Relaxed structures: R-3 Ba2BiSbO6(10-14) on C2/m SrBi2O4(100)

1 cell of Ba2BiSbO6(10-14) on 2 of SrBi2O4(100), with [1-210] along [001]; the film is strained by +1.6% and −0.5% in the plane and −0.2% along its normal. The learned potential PET-MAD placed the film on the substrate, for up to three pairs of terminations. DFT then relaxed up to 6 Å on each side of the interface, with the rest of the substrate held and the rest of the film rigid, and the same atoms of each slab alone.

The interface (12 Ba, 22 Bi, 68 O, 6 Sb and 8 Sr atoms), relaxed in r2SCAN+rVV10:
116
Lattice="0 6.0357 0 -8.6748 0 0 0 0 50.4" pbc="T T F"
Bi -6.505 3.102 7.43
Bi -2.168 3.102 7.43
O -8.671 3.734 7.728
O -4.334 3.734 7.728
O -6.504 5.21 7.774
O -2.167 5.21 7.774
Bi -4.338 5.894 7.856
Bi -0.001 5.894 7.856
O -6.504 2.382 9.325
O -2.166 2.382 9.325
O -4.337 5.843 9.869
O 0.001 5.843 9.869
Sr -8.674 3.428 10.489
Sr -4.336 3.428 10.489
Sr -6.505 0.557 11.011
Sr -2.167 0.557 11.011
O -6.506 4.189 11.639
O -2.169 4.189 11.639
O -4.337 1.597 12.178
O 0 1.597 12.178
Bi -6.506 4.112 13.653
Bi -2.169 4.112 13.653
O -6.506 0.244 13.806
O -2.169 0.244 13.806
O -4.337 4.797 13.8
O 0 4.797 13.8
Bi -4.337 0.891 14.093
Bi 0 0.891 14.093
Bi -4.337 3.786 16.981
Bi 0 3.786 16.981
O -6.506 4.433 17.268
O -2.169 4.433 17.268
O -4.337 5.916 17.274
O 0 5.916 17.274
Bi -6.506 0.565 17.42
Bi -2.169 0.565 17.42
O -4.337 3.08 18.895
O 0 3.08 18.895
O -6.494 0.472 19.427
O -2.181 0.472 19.428
Sr -6.516 4.103 20.061
Sr -2.158 4.104 20.063
Sr -4.338 1.22 20.562
Sr 0 1.252 20.586
O -8.671 4.95 21.235
O -4.34 4.824 21.29
O -6.581 2.239 21.744
O -2.093 2.246 21.749
O -4.338 0.991 23.124
Bi -0.001 4.826 23.276
Bi -4.333 4.888 23.318
O -8.673 0.966 23.529
Bi -6.464 1.636 23.68
Bi -2.209 1.634 23.681
O -6.499 5.506 23.744
O -2.172 5.507 23.713
O -4.326 0.33 25.915
O -0.005 3.82 25.925
Bi -8.669 1.991 26.838
Ba -6.503 4.947 26.765
Ba -2.13 4.97 26.838
Sb -4.333 1.729 27.189
O -2.33 1.798 27.22
O -6.333 1.861 27.167
O -4.311 3.622 27.639
O -8.554 5.85 28.4
O -4.367 0.698 28.836
O -0.054 2.933 28.773
Sb -8.666 4.625 29.906
Bi -4.353 4.671 29.948
O -2.012 4.796 29.913
Ba -6.598 1.63 29.99
Ba -2.051 1.6 29.998
O -6.654 4.416 30.01
O -8.467 0.121 31.179
O -4.16 2.827 31.376
O -0.223 3.39 31.487
O -4.579 0.057 31.685
Sb -4.376 1.599 32.932
Bi -0.039 1.599 32.932
O -6.374 1.874 32.906
Ba -6.553 4.622 32.92
Ba -2.202 4.614 32.943
O -2.377 1.323 32.955
O -4.167 3.139 34.18
O -8.534 5.845 34.377
O -4.597 0.373 34.488
O -0.279 3.074 34.686
Ba -6.576 1.596 35.944
Ba -2.252 1.604 35.922
Bi -4.413 4.617 35.933
Sb -0.075 4.616 35.933
O -2.074 4.892 35.907
O -6.751 4.341 35.956
O -8.541 0.121 37.182
O -4.234 2.827 37.378
O -0.297 3.39 37.489
O -4.653 0.057 37.687
Bi -0.104 1.558 38.92
O -6.464 1.808 38.883
Ba -6.527 4.589 38.899
Ba -2.402 4.615 38.895
O -2.443 1.416 38.957
Sb -4.458 1.592 38.96
O -4.384 3.278 40.116
O -0.08 5.526 40.054
O -4.572 0.356 40.459
O -0.161 2.638 41.176
O -6.792 4.31 41.733
O -2.128 4.428 41.705
Sb -0.118 4.518 41.725
Ba -6.623 1.297 41.992
Ba -2.328 1.255 41.958
Bi -4.462 4.178 42.091
O -0.101 5.968 42.945
O -4.453 2.338 42.959

The strained slab of R-3 Ba2BiSbO6(10-14) alone (12 Ba, 6 Bi, 36 O and 6 Sb atoms), relaxed in r2SCAN+rVV10:
60
Lattice="0 6.0357 0 -8.6748 0 0 0 0 30.24" pbc="T T F"
O -4.348 0.278 6.603
O -0.006 3.895 6.616
Bi -8.672 2.054 7.469
Ba -6.508 4.939 7.573
Ba -2.132 4.973 7.615
Sb -4.339 1.708 7.839
O -6.344 1.888 7.828
O -2.331 1.798 7.868
O -4.306 3.585 8.392
O -8.567 5.882 9.105
O -0.066 2.958 9.433
O -4.377 0.68 9.497
Sb -8.674 4.638 10.597
Bi -4.355 4.673 10.644
O -2.018 4.802 10.588
Ba -6.603 1.641 10.656
Ba -2.06 1.617 10.66
O -6.663 4.426 10.669
O -8.473 0.132 11.866
O -4.166 2.838 12.063
O -0.229 3.402 12.174
O -4.585 0.068 12.372
O -2.383 1.334 13.642
Sb -4.382 1.61 13.619
Bi -0.045 1.61 13.619
O -6.38 1.885 13.593
Ba -6.559 4.633 13.608
Ba -2.208 4.625 13.63
O -4.173 3.15 14.868
O -8.54 5.856 15.064
O -4.603 0.384 15.175
O -0.285 3.086 15.373
Ba -6.582 1.607 16.631
Ba -2.258 1.615 16.609
O -6.757 4.352 16.643
Bi -4.419 4.628 16.62
Sb -0.081 4.628 16.62
O -2.08 4.903 16.594
O -8.547 0.132 17.869
O -4.24 2.838 18.065
O -0.303 3.402 18.176
O -4.659 0.068 18.374
O -2.449 1.427 19.644
Sb -4.464 1.603 19.647
Bi -0.11 1.57 19.607
O -6.47 1.819 19.57
Ba -6.533 4.601 19.586
Ba -2.408 4.627 19.582
O -0.086 5.537 20.741
O -4.39 3.289 20.803
O -4.578 0.368 21.146
O -0.167 2.649 21.863
O -6.798 4.321 22.42
O -2.134 4.439 22.392
Sb -0.124 4.529 22.412
Ba -2.334 1.266 22.645
Ba -6.629 1.308 22.679
Bi -4.468 4.189 22.778
O -4.459 2.349 23.645
O -0.107 5.98 23.632

The interface (12 Ba, 22 Bi, 68 O, 6 Sb and 8 Sr atoms), relaxed in r2SCAN+rVV10:
116
Lattice="0 6.0357 0 -8.6748 0 0 0 0 50.4" pbc="T T F"
Bi -6.505 3.102 7.349
Bi -2.168 3.102 7.349
O -8.671 3.734 7.647
O -4.334 3.734 7.647
O -6.504 5.21 7.694
O -2.167 5.21 7.694
Bi -4.338 5.894 7.775
Bi -0.001 5.894 7.775
O -6.504 2.382 9.244
O -2.166 2.382 9.244
O -4.337 5.843 9.788
O 0.001 5.843 9.788
Sr -8.674 3.428 10.408
Sr -4.336 3.428 10.408
Sr -6.505 0.557 10.93
Sr -2.167 0.557 10.93
O -6.506 4.189 11.558
O -2.169 4.189 11.558
O -4.337 1.597 12.097
O 0 1.597 12.097
Bi -6.506 4.112 13.572
Bi -2.169 4.112 13.572
O -6.506 0.244 13.725
O -2.169 0.244 13.725
O -4.337 4.797 13.719
O 0 4.797 13.719
Bi -4.337 0.891 14.012
Bi 0 0.891 14.012
Bi -4.337 3.786 16.9
Bi 0 3.786 16.9
O -6.506 4.433 17.187
O -2.169 4.433 17.187
O -4.337 5.916 17.193
O 0 5.916 17.193
Bi -6.506 0.565 17.34
Bi -2.169 0.565 17.34
O -4.337 3.08 18.814
O 0 3.08 18.814
O -6.518 0.471 19.347
O -2.155 0.472 19.346
Sr -6.495 4.105 19.984
Sr -2.177 4.104 19.98
Sr 0.001 1.219 20.48
Sr -4.336 1.252 20.501
O -0.004 4.824 21.214
O -4.329 4.955 21.154
O -6.428 2.242 21.664
O -2.243 2.238 21.665
O -8.673 0.994 23.043
Bi -4.333 4.832 23.196
Bi -8.67 4.89 23.244
O -4.331 0.974 23.458
Bi -6.547 1.635 23.596
Bi -2.122 1.64 23.6
O -6.506 5.51 23.628
O -2.157 5.513 23.674
O -8.617 0.311 25.826
O -4.327 3.848 25.829
Bi -4.33 2.011 26.719
Ba -6.493 4.934 26.784
Ba -2.18 4.971 26.756
Sb -8.65 1.715 27.095
O -1.982 1.735 27.125
O -6.645 1.884 27.112
O -0.036 3.603 27.547
O -4.232 3.027 28.576
O -4.459 5.974 28.565
O -8.592 0.655 28.718
Ba -6.326 1.569 29.921
Ba -2.256 1.57 29.916
O -6.367 4.372 29.944
Sb -4.345 4.56 29.902
Bi -8.67 4.694 29.937
O -2.327 4.789 29.939
O -4.119 3.035 31.174
O -8.487 0.329 31.37
O -4.549 5.801 31.481
O -0.231 3.099 31.679
O -2.026 1.282 32.9
Bi -4.365 1.557 32.926
Sb -0.027 1.557 32.926
O -6.703 1.833 32.949
Ba -6.528 4.578 32.937
Ba -2.204 4.57 32.915
O -8.494 0.017 34.175
O -4.186 3.347 34.371
O -0.249 2.783 34.482
O -4.605 0.082 34.68
Ba -6.579 1.552 35.916
Ba -2.228 1.56 35.938
O -6.4 4.3 35.901
Sb -4.402 4.575 35.927
Bi -0.065 4.574 35.927
O -2.403 4.851 35.95
O -4.193 3.035 37.176
O -8.561 0.329 37.372
O -4.623 5.801 37.483
O -0.305 3.099 37.681
O -2.097 1.346 38.937
Bi -4.437 1.458 38.922
O -6.743 1.777 38.921
Sb -0.084 1.575 38.953
Ba -6.78 4.564 38.961
Ba -2.187 4.557 38.952
O -4.513 5.488 40.156
O -8.634 0.168 40.295
O -0.204 3.117 40.293
O -4.374 2.584 41.21
O -6.455 4.213 41.793
Sb -4.449 4.45 41.802
O -2.435 4.394 41.78
Ba -6.605 1.229 41.983
Ba -2.238 1.169 41.981
Bi -0.101 4.063 42.206
O -0.11 2.215 43.044
O -4.486 5.914 43.011

The strained slab of R-3 Ba2BiSbO6(10-14) alone (12 Ba, 6 Bi, 36 O and 6 Sb atoms), relaxed in r2SCAN+rVV10:
60
Lattice="0 6.0357 0 -8.6748 0 0 0 0 30.24" pbc="T T F"
O -8.616 0.263 6.519
O -4.318 3.938 6.522
Bi -4.327 2.088 7.351
Ba -6.493 4.935 7.578
Ba -2.187 4.975 7.582
Sb -8.647 1.696 7.75
O -1.985 1.751 7.786
O -6.637 1.902 7.77
O -0.036 3.563 8.321
O -4.228 3.048 9.247
O -4.45 5.994 9.267
O -8.586 0.633 9.384
Ba -6.327 1.588 10.592
Ba -2.243 1.597 10.588
O -6.359 4.386 10.616
Sb -4.341 4.576 10.597
Bi -8.664 4.7 10.636
O -2.323 4.797 10.607
O -4.114 3.051 11.864
O -8.481 0.345 12.061
O -4.544 5.817 12.172
O -0.226 3.115 12.37
O -2.021 1.298 13.591
Bi -4.36 1.572 13.617
Sb -0.022 1.573 13.617
O -6.698 1.849 13.64
Ba -6.523 4.594 13.628
Ba -2.199 4.586 13.605
O -8.488 0.033 14.865
O -4.181 3.363 15.062
O -0.244 2.799 15.173
O -4.6 0.097 15.371
Ba -6.574 1.568 16.606
Ba -2.223 1.576 16.629
O -6.395 4.315 16.592
Sb -4.397 4.591 16.618
Bi -0.06 4.59 16.618
O -2.398 4.867 16.641
O -4.188 3.051 17.866
O -8.555 0.345 18.063
O -4.618 5.817 18.174
O -0.3 3.115 18.372
O -2.092 1.361 19.627
Bi -4.432 1.474 19.612
Sb -0.078 1.59 19.644
O -6.738 1.793 19.611
Ba -2.182 4.573 19.642
Ba -6.775 4.58 19.651
O -4.508 5.504 20.846
O -8.629 0.184 20.985
O -0.199 3.132 20.984
O -4.369 2.6 21.901
O -6.45 4.229 22.483
O -2.43 4.41 22.471
Sb -4.444 4.466 22.493
Ba -6.6 1.244 22.673
Ba -2.233 1.185 22.672
Bi -0.096 4.079 22.897
O -0.104 2.231 23.734
O -4.481 5.929 23.702
